Relaxed crystal structures

CsK2Cu3Sb2 (R-3m), relaxed in r2SCAN:
{"group": "R-3m", "cell": {"a": 6.134, "c": 22.115}, "sites": [["K", "6c", 0, 0, 0.0841], ["Cs", "3b", 0, 0, 0.5], ["Cu", "9e", 0.5, 0, 0], ["Sb", "6c", 0, 0, 0.2528]]}
